Relaxed structures: I-4 Ni3P(101) on Fddd TiSi2(010)

2 cells of Ni3P(101) on 4 of TiSi2(010), with [010] along [001]; the film is strained by −2.9% and −3.8% in the plane and +4.3% along its normal. The learned potential PET-MAD placed the film on the substrate, for up to three pairs of terminations. DFT then relaxed up to 6 Å on each side of the interface, with the rest of the substrate held and the rest of the film rigid, and the same atoms of each slab alone.

The interface (72 Ni, 24 P, 48 Si and 24 Ti atoms), relaxed in r2SCAN+rVV10:
168
Lattice="0 8.5082 0 -9.5545 0 0 0 0 38.4" pbc="T T F"
Si -5.982 2.115 7.501
Si -1.204 2.115 7.501
Si -8.37 6.37 7.501
Si -3.593 6.37 7.501
Ti -7.161 4.252 8.035
Ti -2.383 4.252 8.035
Ti -9.549 8.506 8.035
Ti -4.772 8.506 8.035
Si -8.36 2.13 8.777
Si -3.583 2.13 8.777
Si -5.972 6.384 8.777
Si -1.194 6.384 8.777
Si -7.164 0.001 9.181
Si -2.387 0.001 9.181
Si -9.553 4.255 9.181
Si -4.775 4.255 9.181
Ti -5.974 2.128 10.109
Ti -1.197 2.128 10.109
Ti -8.362 6.383 10.109
Ti -3.585 6.383 10.109
Si -4.778 0.001 10.791
Si -0.001 0.001 10.791
Si -7.167 4.255 10.791
Si -2.389 4.255 10.791
Si -8.364 2.126 11.349
Si -3.587 2.126 11.349
Si -5.975 6.38 11.349
Si -1.198 6.38 11.349
Ti -7.166 0.001 12.082
Ti -2.388 0.001 12.082
Ti -4.777 4.255 12.082
Ti 0 4.255 12.082
Si -5.971 2.127 12.806
Si -1.194 2.127 12.806
Si -8.36 6.381 12.806
Si -3.583 6.381 12.806
Si -4.777 0 13.428
Si 0 0 13.428
Si -7.166 4.254 13.428
Si -2.389 4.254 13.428
Ti -8.368 2.125 14.187
Ti -3.582 2.116 14.161
Ti -5.957 6.375 14.2
Ti -1.179 6.373 14.156
Si -4.751 4.242 14.821
Si -7.177 8.499 14.797
Si -2.386 8.494 14.785
Si -9.548 4.249 14.855
Si -5.964 2.117 15.45
Si -1.202 2.133 15.486
Si -8.333 6.358 15.498
Si -3.562 6.359 15.482
Ti -4.787 8.486 16.198
Ti -0.022 8.499 16.21
Ti -7.158 4.219 16.297
Ti -2.401 4.236 16.326
Si -1.104 6.307 16.82
Si -3.609 2.112 17.024
Si -5.927 6.332 16.971
Si -8.442 2.099 17.141
Si -7.247 0.005 17.239
Si -2.498 0.068 17.214
Si -4.753 4.201 17.334
Si -0.034 4.251 17.478
Ti -6.008 2.049 18.146
Ti -1.216 2.065 18.349
Ti -3.444 6.433 18.282
Ti -8.336 6.368 18.365
Ni -5.73 7.751 18.715
Si -0.936 7.812 18.679
Si -7.653 3.876 18.901
P -2.105 4.385 19.03
Ni -5.796 5.19 19.124
Si -4.274 0.753 19.653
Si -4.493 3.262 19.762
P -7.194 0.301 19.876
Ni -8.501 2.024 19.857
Ni -0.111 4.21 19.865
Ni -1.385 6.24 20.198
Ni -2.308 0.083 20.434
Ni -9.198 8.132 20.428
Ni -3.605 5.166 20.537
Ni -2.443 2.779 20.614
Ni -6.128 2.121 20.657
Ni -7.096 6.834 20.762
P -0.707 1.421 21.15
Ni -7.367 4.333 21.054
Ni -4.505 7.416 21.086
P -5.56 5.479 21.428
Ni -9.154 5.733 21.896
Ni -4.136 1.298 21.967
P -2.578 6.859 21.999
Ni -9.399 3.186 22.065
Ni -6.535 0.321 22.193
Ni -1.801 4.715 22.155
P -7.364 2.53 22.379
Ni -0.856 8.003 22.548
P -3.359 3.284 22.646
Ni -5.508 3.631 22.637
P -8.227 7.505 22.616
Ni -1.777 1.803 23.063
Ni -3.978 5.517 23.093
Ni -6.612 6.083 23.21
Ni -8.721 1.077 23.255
P -0.333 4.611 23.739
P -5.064 0.302 23.758
Ni -3.03 8.282 23.761
Ni -7.805 4.114 23.896
Ni -1.81 6.264 24.251
Ni -6.528 1.942 24.354
Ni -4.101 2.198 24.372
Ni -8.937 6.478 24.396
Ni -2.327 3.902 24.568
Ni -7.106 8.117 24.583
Ni -0.29 2.648 24.838
Ni -5.04 6.912 24.872
Ni -0.722 0.101 24.962
Ni -5.444 4.369 24.969
P -8.362 1.209 25.472
P -3.585 5.463 25.472
Ni -2.431 1.438 25.933
Ni -7.208 5.692 25.933
Ni -4.808 0.563 26.072
Ni -0.031 4.817 26.072
Ni -7.656 3.205 26.192
Ni -2.879 7.459 26.192
P -5.561 2.627 26.276
P -0.783 6.881 26.276
P -1.477 3.237 26.634
P -6.254 7.491 26.634
Ni -3.701 3.611 26.654
Ni -8.478 7.865 26.654
Ni -9.518 1.727 27.242
Ni -4.74 5.981 27.242
Ni -6.891 1.089 27.272
Ni -2.114 5.343 27.272
P -3.307 0.407 27.775
P -8.084 4.661 27.775
Ni -6.018 4.114 27.914
Ni -1.241 8.369 27.914
Ni -4.753 2.004 28.321
Ni -9.53 6.258 28.321
Ni -2.315 2.256 28.36
Ni -7.092 6.511 28.36
Ni -0.472 3.878 28.536
Ni -5.25 8.132 28.536
Ni -7.969 2.698 28.886
Ni -3.192 6.952 28.886
Ni -8.462 0.023 29.039
Ni -3.685 4.277 29.039
P -6.542 1.186 29.491
P -1.764 5.44 29.491
Ni -0.561 1.512 29.799
Ni -5.338 5.766 29.799
Ni -2.927 0.61 30.041
Ni -7.704 4.864 30.041
Ni -5.839 3.237 30.203
Ni -1.062 7.491 30.203
P -3.778 2.627 30.499
P -8.555 6.881 30.499
Ni -1.844 3.466 30.584
Ni -6.622 7.72 30.584
P -9.13 3.209 30.797
P -4.352 7.463 30.797
Ni -5.095 1.005 31.067
Ni -7.905 1.445 31.064
Ni -0.317 5.259 31.067
Ni -3.128 5.699 31.064

The strained slab of I-4 Ni3P(101) alone (72 Ni and 24 P atoms), relaxed in r2SCAN+rVV10:
96
Lattice="0 8.5082 0 -9.5545 0 0 0 0 25.6" pbc="T T F"
P -7.039 0.354 7.099
P -2.262 4.608 7.099
Ni -0.204 4.193 7.509
Ni -4.981 8.447 7.509
Ni -8.46 1.97 7.709
Ni -3.682 6.224 7.709
Ni -6.028 2.185 7.896
Ni -1.25 6.439 7.896
Ni -4.117 3.765 8.022
Ni -8.894 8.019 8.022
Ni -2.061 2.612 8.207
Ni -6.838 6.867 8.206
Ni -7.377 4.227 8.34
Ni -2.6 8.481 8.341
P -0.699 1.052 8.632
P -5.476 5.306 8.632
Ni -4.226 1.362 9.338
Ni -9.003 5.616 9.338
Ni -6.616 0.445 9.517
Ni -1.838 4.699 9.517
P -7.396 2.516 9.641
Ni -9.502 3.077 9.605
P -2.619 6.77 9.641
Ni -4.724 7.331 9.604
P -3.295 3.14 10.02
Ni -5.548 3.54 10.045
P -8.072 7.394 10.02
Ni -0.77 7.794 10.045
Ni -8.714 0.987 10.633
Ni -1.778 1.605 10.555
Ni -3.937 5.241 10.633
Ni -6.555 5.859 10.555
P -5.11 0.287 11.167
P -0.333 4.541 11.168
Ni -7.822 3.993 11.308
Ni -3.045 8.247 11.308
Ni -6.57 1.892 11.707
Ni -1.793 6.146 11.708
Ni -4.132 2.137 11.794
Ni -8.909 6.391 11.794
Ni -2.321 3.78 11.974
Ni -7.098 8.034 11.974
Ni -0.277 2.555 12.252
Ni -5.054 6.809 12.252
Ni -0.698 0.007 12.406
Ni -5.475 4.261 12.406
P -8.363 1.105 12.888
P -3.586 5.359 12.888
Ni -2.432 1.333 13.35
Ni -7.209 5.588 13.35
Ni -4.809 0.459 13.489
Ni -0.031 4.713 13.489
Ni -7.657 3.1 13.609
Ni -2.879 7.354 13.609
P -5.561 2.523 13.692
P -0.784 6.777 13.692
P -1.478 3.132 14.05
P -6.255 7.386 14.05
Ni -3.701 3.506 14.07
Ni -8.479 7.76 14.07
Ni -6.892 0.984 14.689
Ni -9.518 1.622 14.659
Ni -2.114 5.238 14.689
Ni -4.741 5.876 14.659
P -3.307 0.302 15.191
P -8.085 4.557 15.191
Ni -6.019 4.01 15.33
Ni -1.241 8.264 15.33
Ni -4.754 1.899 15.737
Ni -9.531 6.154 15.737
Ni -2.316 2.152 15.777
Ni -7.093 6.406 15.777
Ni -0.473 3.774 15.952
Ni -5.25 8.028 15.952
Ni -7.97 2.593 16.302
Ni -3.193 6.847 16.302
Ni -3.686 4.172 16.455
Ni -8.463 8.426 16.455
P -6.542 1.081 16.907
P -1.765 5.335 16.907
Ni -0.562 1.407 17.215
Ni -5.339 5.661 17.215
Ni -2.927 0.505 17.457
Ni -7.705 4.759 17.457
Ni -5.84 3.133 17.619
Ni -1.062 7.387 17.619
P -3.779 2.522 17.915
P -8.556 6.776 17.915
Ni -1.845 3.362 18.001
Ni -6.622 7.616 18.001
P -9.13 3.105 18.214
P -4.353 7.359 18.214
Ni -5.095 0.9 18.483
Ni -7.905 1.341 18.481
Ni -0.318 5.155 18.483
Ni -3.128 5.595 18.481

The interface (72 Ni, 24 P, 48 Si and 24 Ti atoms), relaxed in r2SCAN+rVV10:
168
Lattice="0 8.5082 0 -9.5545 0 0 0 0 38.4" pbc="T T F"
Si -5.982 2.115 7.261
Si -1.204 2.115 7.261
Si -8.37 6.37 7.261
Si -3.593 6.37 7.261
Ti -7.161 4.252 7.795
Ti -2.383 4.252 7.795
Ti -9.549 8.506 7.795
Ti -4.772 8.506 7.795
Si -8.36 2.13 8.537
Si -3.583 2.13 8.537
Si -5.972 6.384 8.537
Si -1.194 6.384 8.537
Si -7.164 0.001 8.941
Si -2.387 0.001 8.941
Si -9.553 4.255 8.941
Si -4.775 4.255 8.941
Ti -5.974 2.128 9.869
Ti -1.197 2.128 9.869
Ti -8.362 6.383 9.869
Ti -3.585 6.383 9.869
Si -4.778 0.001 10.552
Si -0.001 0.001 10.552
Si -7.167 4.255 10.552
Si -2.389 4.255 10.552
Si -8.364 2.126 11.109
Si -3.587 2.126 11.109
Si -5.975 6.38 11.109
Si -1.198 6.38 11.109
Ti -7.166 0.001 11.842
Ti -2.388 0.001 11.842
Ti -4.777 4.255 11.842
Ti 0 4.255 11.842
Si -5.971 2.127 12.566
Si -1.194 2.127 12.566
Si -8.36 6.381 12.566
Si -3.583 6.381 12.566
Si -4.777 0 13.188
Si 0 0 13.188
Si -7.166 4.254 13.188
Si -2.389 4.254 13.188
Ti -8.363 2.137 13.937
Ti -3.573 2.112 13.918
Ti -5.982 6.389 13.913
Ti -1.198 6.374 13.932
Si -4.783 4.253 14.46
Si -7.177 0.004 14.602
Si -9.552 4.256 14.651
Si -2.384 8.494 14.675
Si -5.989 2.139 15.21
Si -1.177 2.098 15.192
Si -8.383 6.4 15.217
Si -3.573 6.356 15.21
Ti -4.776 8.502 15.914
Ti -2.365 4.217 15.982
Ti -7.18 4.282 16.024
Ti -0.024 0.004 16.133
Si -3.544 2.032 16.649
Si -5.972 6.447 16.615
Si -8.346 2.148 16.744
Si -1.238 6.381 16.683
Si -4.705 4.166 16.851
Si -7.182 0.046 17.206
Si -0.131 4.34 17.32
Si -2.473 8.407 17.412
Ti -1.221 2.109 17.913
Ti -5.946 2.212 17.944
Ti -3.582 6.133 18.038
Ti -8.336 6.389 17.959
Si -4.982 8.365 18.427
Si -6.191 4.866 18.489
Ni -8.103 3.506 18.732
Si -3.476 3.481 18.851
Si -9.291 0.123 18.975
Ni -1.239 4.424 19.481
Ni -6.951 8.459 19.485
Ni -5.431 6.517 19.87
Ni -3.397 8.061 19.9
P -2.504 1.592 19.996
Ni -4.708 1.884 20.072
Ni -0.304 2.135 20.119
P -7.117 2.043 20.227
P -7.507 5.824 20.212
P -1.99 6.421 20.216
Ni -9.393 6.828 20.372
Ni -6.218 4.042 20.643
Ni -3.574 4.914 20.646
Ni -1.339 0.032 21.04
Ni -8.422 0.566 21.191
P -4.95 7.834 21.547
Ni -2.285 3.074 21.607
P -0.2 3.671 21.554
Ni -7.002 7.265 21.782
Ni -3.516 0.946 22.066
Ni -6.042 1.109 22.089
Ni -8.323 5.172 22.145
Ni -1.264 5.44 22.07
Ni -7.797 2.776 22.273
Ni -3.015 7.053 22.311
Ni -4.685 3.211 22.493
Ni -5.026 5.757 22.517
Ni -0.357 1.664 22.699
Ni -9.451 7.522 22.813
P -6.494 4.338 23.127
P -1.758 0.121 23.25
Ni -2.996 4.588 23.644
Ni -7.713 0.365 23.746
Ni -5.334 7.961 23.837
Ni -0.605 3.803 23.875
P -4.606 1.574 23.982
Ni -2.505 2.142 23.954
Ni -7.228 6.333 24.007
P -9.351 5.819 24.092
P -8.669 2.175 24.438
Ni -6.433 2.556 24.41
P -3.894 6.388 24.398
Ni -1.69 6.771 24.442
Ni -3.283 0.022 25.003
Ni -0.627 0.669 25.034
Ni -8.038 4.247 25.022
Ni -5.405 4.908 24.986
P -2.082 3.571 25.545
P -6.859 7.825 25.545
Ni -4.155 3.033 25.691
Ni -8.932 7.287 25.691
Ni -5.402 0.927 26.11
Ni -0.625 5.181 26.11
Ni -7.852 1.162 26.191
Ni -3.075 5.416 26.191
Ni -0.121 2.817 26.378
Ni -4.898 7.072 26.378
Ni -2.179 1.608 26.64
Ni -6.957 5.862 26.64
Ni -6.485 3.284 26.796
Ni -1.708 7.538 26.796
P -3.594 0.12 27.247
P -8.371 4.374 27.247
Ni -9.553 0.352 27.774
Ni -4.776 4.606 27.774
Ni -2.447 3.759 27.88
Ni -7.225 8.013 27.88
Ni -4.294 2.146 28.022
Ni -9.071 6.4 28.022
P -6.381 1.537 28.106
P -1.604 5.791 28.106
P -0.982 2.133 28.433
Ni -8.242 2.487 28.425
P -5.759 6.388 28.433
Ni -3.465 6.742 28.425
Ni -2.48 0.671 29.041
Ni -0.307 4.193 28.951
Ni -7.257 4.925 29.041
Ni -5.084 8.447 28.951
Ni -5.992 3.08 29.63
Ni -1.215 7.335 29.63
P -3.931 3.674 29.768
P -8.708 7.928 29.768
Ni -7.075 0.976 30.202
Ni -0.034 1.329 30.207
Ni -2.298 5.23 30.202
Ni -4.811 5.583 30.207
Ni -2.027 2.776 30.286
Ni -6.804 7.03 30.286
Ni -4.219 1.572 30.529
Ni -8.996 5.826 30.529
Ni -8.223 3.35 30.693
Ni -3.446 7.605 30.693
P -0.587 4.113 31.247
P -5.364 8.367 31.247

The strained slab of I-4 Ni3P(101) alone (72 Ni and 24 P atoms), relaxed in r2SCAN+rVV10:
96
Lattice="0 8.5082 0 -9.5545 0 0 0 0 25.6" pbc="T T F"
Ni -6.051 0.212 7.096
Ni -1.274 4.466 7.096
P -2.663 1.532 7.221
Ni -8.34 3.773 7.156
P -7.44 5.786 7.221
Ni -3.563 8.027 7.156
Ni -0.581 2.007 7.294
Ni -5.358 6.261 7.294
P -6.865 2.159 7.465
P -2.088 6.413 7.466
Ni -4.58 2.441 7.629
Ni -9.357 6.694 7.629
Ni -8.357 0.659 8.178
Ni -6.161 4.176 8.201
Ni -3.58 4.913 8.178
Ni -1.383 8.43 8.201
P -0.249 3.556 8.753
P -5.027 7.81 8.753
Ni -2.35 3.018 8.878
Ni -7.128 7.272 8.878
Ni -3.557 0.903 9.316
Ni -8.335 5.157 9.316
Ni -6.008 1.19 9.395
Ni -1.231 5.444 9.395
Ni -7.834 2.766 9.569
Ni -3.057 7.02 9.569
Ni -0.337 1.566 9.842
Ni -5.114 5.82 9.842
Ni -4.655 3.286 9.963
Ni -9.433 7.54 9.963
P -1.777 0.1 10.428
P -6.554 4.354 10.428
Ni -7.718 0.353 10.94
Ni -2.94 4.607 10.94
Ni -0.578 3.716 11.071
Ni -5.355 7.971 11.071
Ni -2.507 2.111 11.183
Ni -7.284 6.365 11.183
P -4.612 1.541 11.265
P -9.389 5.795 11.265
P -8.677 2.138 11.659
Ni -6.454 2.537 11.669
P -3.9 6.393 11.658
Ni -1.677 6.791 11.669
Ni -3.284 0.002 12.247
Ni -0.639 0.648 12.233
Ni -8.061 4.256 12.247
Ni -5.417 4.902 12.233
P -2.087 3.554 12.774
P -6.864 7.808 12.774
Ni -4.16 3.015 12.92
Ni -8.937 7.269 12.92
Ni -5.407 0.909 13.339
Ni -0.629 5.163 13.339
Ni -7.857 1.144 13.42
Ni -3.08 5.398 13.42
Ni -0.126 2.8 13.607
Ni -4.903 7.054 13.607
Ni -2.184 1.59 13.869
Ni -6.961 5.844 13.869
Ni -6.489 3.266 14.025
Ni -1.712 7.521 14.025
P -3.598 0.102 14.475
P -8.375 4.356 14.475
Ni -0.003 0.335 15.002
Ni -4.781 4.589 15.002
Ni -2.452 3.741 15.109
Ni -7.229 7.995 15.109
P -6.386 1.52 15.335
Ni -4.298 2.129 15.251
P -1.609 5.774 15.335
Ni -9.075 6.383 15.251
P -0.987 2.116 15.661
Ni -8.246 2.47 15.654
P -5.764 6.37 15.661
Ni -3.469 6.724 15.654
Ni -0.311 4.175 16.179
Ni -5.088 8.429 16.179
Ni -2.484 0.654 16.269
Ni -7.261 4.908 16.269
Ni -5.996 3.063 16.859
Ni -1.219 7.317 16.859
P -3.935 3.656 16.997
P -8.712 7.911 16.997
Ni -7.08 0.959 17.43
Ni -0.038 1.312 17.436
Ni -2.303 5.213 17.43
Ni -4.815 5.566 17.436
Ni -2.031 2.758 17.515
Ni -6.809 7.012 17.515
Ni -4.223 1.554 17.758
Ni -9 5.808 17.758
Ni -8.228 3.333 17.922
Ni -3.451 7.587 17.922
P -0.591 4.095 18.475
P -5.368 8.349 18.475

The interface (72 Ni, 24 P, 48 Si and 24 Ti atoms), relaxed in r2SCAN+rVV10:
168
Lattice="0 8.5082 0 -9.5545 0 0 0 0 38.4" pbc="T T F"
Si -5.982 2.115 7.385
Si -1.204 2.115 7.385
Si -8.37 6.37 7.385
Si -3.593 6.37 7.385
Ti -7.161 4.252 7.918
Ti -2.383 4.252 7.918
Ti -9.549 8.506 7.918
Ti -4.772 8.506 7.918
Si -8.36 2.13 8.66
Si -3.583 2.13 8.66
Si -5.972 6.384 8.66
Si -1.194 6.384 8.66
Si -7.164 0.001 9.064
Si -2.387 0.001 9.064
Si -9.553 4.255 9.064
Si -4.775 4.255 9.064
Ti -5.974 2.128 9.992
Ti -1.197 2.128 9.992
Ti -8.362 6.383 9.992
Ti -3.585 6.383 9.992
Si -4.778 0.001 10.675
Si -0.001 0.001 10.675
Si -7.167 4.255 10.675
Si -2.389 4.255 10.675
Si -8.364 2.126 11.232
Si -3.587 2.126 11.232
Si -5.975 6.38 11.232
Si -1.198 6.38 11.232
Ti -7.166 0.001 11.965
Ti -2.388 0.001 11.965
Ti -4.777 4.255 11.965
Ti 0 4.255 11.965
Si -5.971 2.127 12.689
Si -1.194 2.127 12.689
Si -8.36 6.381 12.689
Si -3.583 6.381 12.689
Si -4.777 0 13.311
Si 0 0 13.311
Si -7.166 4.254 13.311
Si -2.389 4.254 13.311
Ti -5.973 6.388 14.039
Ti -1.185 6.383 13.991
Ti -8.364 2.131 14.092
Ti -3.591 2.132 14.072
Si -2.359 -0.001 14.709
Si -9.54 4.277 14.736
Si -7.162 0.009 14.779
Si -4.795 4.258 14.76
Si -1.185 2.145 15.318
Si -8.354 6.415 15.333
Si -3.564 6.377 15.267
Si -5.988 2.145 15.416
Ti -4.76 0.001 16.016
Ti -9.541 0.046 16.146
Ti -7.167 4.287 16.111
Ti -2.38 4.261 16.119
Si -5.962 6.41 16.73
Si -1.126 6.375 16.675
Si -3.663 2.146 16.852
Si -8.331 2.126 17.094
Si -2.401 0.031 17.297
Si -4.794 4.25 17.433
Si -7.162 0.028 17.472
Si -9.544 4.278 17.467
Ti -3.519 6.394 17.911
Ti -1.283 2.146 17.98
Ti -8.332 6.405 18.068
Ti -5.956 2.149 18.415
Si -4.806 8.496 18.565
Si -7.353 4.184 18.727
Si -2.286 4.381 18.731
Ni -9.123 0.217 19.081
Si -1.176 6.964 19.07
Ni -8.849 2.647 19.416
Ni -4.449 4.449 19.711
Ni -6.889 7.818 19.732
Ni -0.065 4.938 19.882
Ni -4.634 6.857 19.965
P -1.251 1.279 20.157
P -6.36 5.657 20.203
Ni -2.058 3.274 20.639
Ni -2.443 5.79 20.594
P -8.807 6.984 20.63
Ni -5.003 0.654 20.733
Ni -7.393 1.415 20.805
P -4.255 2.643 20.844
Ni -1.176 7.91 21.244
Ni -6.168 3.657 21.269
P -8.344 3.342 21.416
P -3.383 7.605 21.475
Ni -2.841 1.192 21.839
Ni -7.82 5.447 21.868
Ni -0.202 1.76 21.974
Ni -5.021 5.895 22.076
P -6.471 0.334 22.434
P -1.632 4.611 22.378
Ni -3.701 4.002 22.545
Ni -8.509 8.23 22.491
Ni -5.057 1.998 22.947
Ni -0.309 6.274 22.968
Ni -2.732 6.393 23.131
Ni -7.488 2.221 23.153
Ni -9.305 3.913 23.334
Ni -4.511 8.144 23.277
Ni -1.783 2.67 23.568
Ni -6.572 6.923 23.582
Ni -1.403 0.077 23.654
Ni -6.205 4.356 23.673
P -3.248 1.22 24.164
P -8.053 5.486 24.174
Ni -9.228 1.415 24.648
Ni -4.472 5.673 24.656
Ni -6.84 0.537 24.818
Ni -2.087 4.781 24.843
Ni -4.006 3.188 24.87
Ni -8.779 7.455 24.875
P -6.1 2.62 24.972
P -1.322 6.862 24.966
P -0.601 3.22 25.385
Ni -7.947 3.614 25.405
P -5.373 7.484 25.391
Ni -3.17 7.868 25.405
Ni -4.771 1.085 25.985
Ni -2.11 1.725 25.972
Ni -9.548 5.339 25.985
Ni -6.888 5.979 25.972
P -8.35 0.382 26.485
P -3.573 4.636 26.485
Ni -5.643 4.095 26.635
Ni -0.866 8.349 26.635
Ni -6.893 1.986 27.053
Ni -9.331 2.236 27.143
Ni -2.116 6.241 27.053
Ni -4.554 6.49 27.143
Ni -1.613 3.874 27.311
Ni -6.39 8.128 27.311
Ni -3.661 2.648 27.582
Ni -8.439 6.902 27.582
Ni -3.22 0.1 27.755
Ni -7.997 4.354 27.755
P -5.127 1.202 28.247
P -0.349 5.456 28.247
Ni -1.482 1.44 28.666
Ni -6.259 5.694 28.666
Ni -8.684 0.527 28.751
Ni -3.907 4.781 28.751
P -7.923 2.579 29.022
Ni -5.801 3.209 28.954
P -3.145 6.833 29.022
Ni -1.024 7.463 28.954
P -2.432 3.248 29.4
Ni -0.236 3.615 29.427
P -7.209 7.502 29.4
Ni -5.014 7.869 29.427
Ni -6.599 1.092 30.013
Ni -3.95 1.708 29.967
Ni -1.822 5.346 30.013
Ni -8.727 5.962 29.967
Ni -7.505 4.052 30.536
Ni -2.728 8.306 30.536
P -0.68 0.349 30.634
P -5.457 4.603 30.634
Ni -8.79 1.942 30.897
Ni -4.013 6.196 30.897
Ni -1.697 2.187 31.081
Ni -3.545 3.822 31.122
Ni -6.474 6.441 31.081
Ni -8.322 8.076 31.122

The strained slab of I-4 Ni3P(101) alone (72 Ni and 24 P atoms), relaxed in r2SCAN+rVV10:
96
Lattice="0 8.5082 0 -9.5545 0 0 0 0 25.6" pbc="T T F"
Ni -9.384 2.705 7.045
Ni -4.606 6.959 7.045
Ni -9.012 0.21 7.294
Ni -4.235 4.464 7.294
P -1.313 1.262 7.496
P -6.09 5.516 7.496
Ni -7.256 1.49 8.091
Ni -2.128 3.216 8.099
Ni -2.479 5.744 8.091
Ni -6.905 7.47 8.099
Ni -5.014 0.56 8.214
P -4.261 2.573 8.219
Ni -0.236 4.814 8.214
P -9.038 6.827 8.219
P -8.228 3.321 8.689
Ni -6.07 3.67 8.714
P -3.451 7.575 8.689
Ni -1.293 7.924 8.714
Ni -2.88 1.172 9.269
Ni -7.657 5.426 9.27
Ni -0.22 1.769 9.363
Ni -4.998 6.023 9.363
P -6.484 0.355 9.818
P -1.707 4.609 9.818
Ni -3.767 4.065 9.939
Ni -8.544 8.319 9.939
Ni -5.041 2.006 10.369
Ni -0.264 6.26 10.369
Ni -7.462 2.247 10.501
Ni -2.685 6.501 10.501
Ni -9.26 3.908 10.674
Ni -4.483 8.162 10.674
Ni -1.762 2.686 10.956
Ni -6.539 6.94 10.956
Ni -1.358 0.13 11.077
Ni -6.135 4.384 11.077
P -3.228 1.234 11.55
P -8.005 5.487 11.55
Ni -9.178 1.454 12.036
Ni -4.4 5.708 12.036
Ni -6.806 0.566 12.191
Ni -2.029 4.82 12.191
Ni -3.96 3.213 12.262
Ni -8.737 7.467 12.262
P -6.063 2.641 12.357
P -1.286 6.895 12.357
P -0.562 3.251 12.758
Ni -7.909 3.638 12.781
P -5.339 7.505 12.758
Ni -3.131 7.892 12.781
Ni -2.072 1.749 13.348
Ni -6.849 6.003 13.348
Ni -4.732 1.109 13.361
Ni -9.51 5.364 13.361
P -8.312 0.406 13.861
P -3.534 4.66 13.861
Ni -5.605 4.119 14.012
Ni -0.828 8.373 14.012
Ni -6.855 2.011 14.43
Ni -2.077 6.265 14.43
Ni -9.293 2.261 14.52
Ni -4.516 6.515 14.52
Ni -1.575 3.899 14.688
Ni -6.352 8.153 14.688
Ni -3.623 2.672 14.958
Ni -8.4 6.926 14.958
Ni -3.182 0.124 15.132
Ni -7.959 4.378 15.132
P -5.089 1.226 15.624
P -0.311 5.48 15.624
Ni -1.443 1.464 16.042
Ni -6.221 5.718 16.042
Ni -8.646 0.552 16.127
Ni -3.869 4.806 16.127
Ni -5.763 3.233 16.33
Ni -0.986 7.487 16.33
P -7.884 2.603 16.398
P -3.107 6.857 16.398
P -2.394 3.272 16.776
Ni -0.198 3.639 16.803
P -7.171 7.527 16.776
Ni -4.975 7.893 16.803
Ni -3.912 1.732 17.343
Ni -8.689 5.986 17.343
Ni -6.561 1.117 17.389
Ni -1.784 5.371 17.389
Ni -7.467 4.077 17.912
Ni -2.69 8.331 17.912
P -0.642 0.373 18.011
P -5.419 4.627 18.011
Ni -8.752 1.966 18.273
Ni -3.975 6.22 18.273
Ni -1.659 2.212 18.458
Ni -3.506 3.846 18.498
Ni -6.436 6.466 18.458
Ni -8.284 8.101 18.498
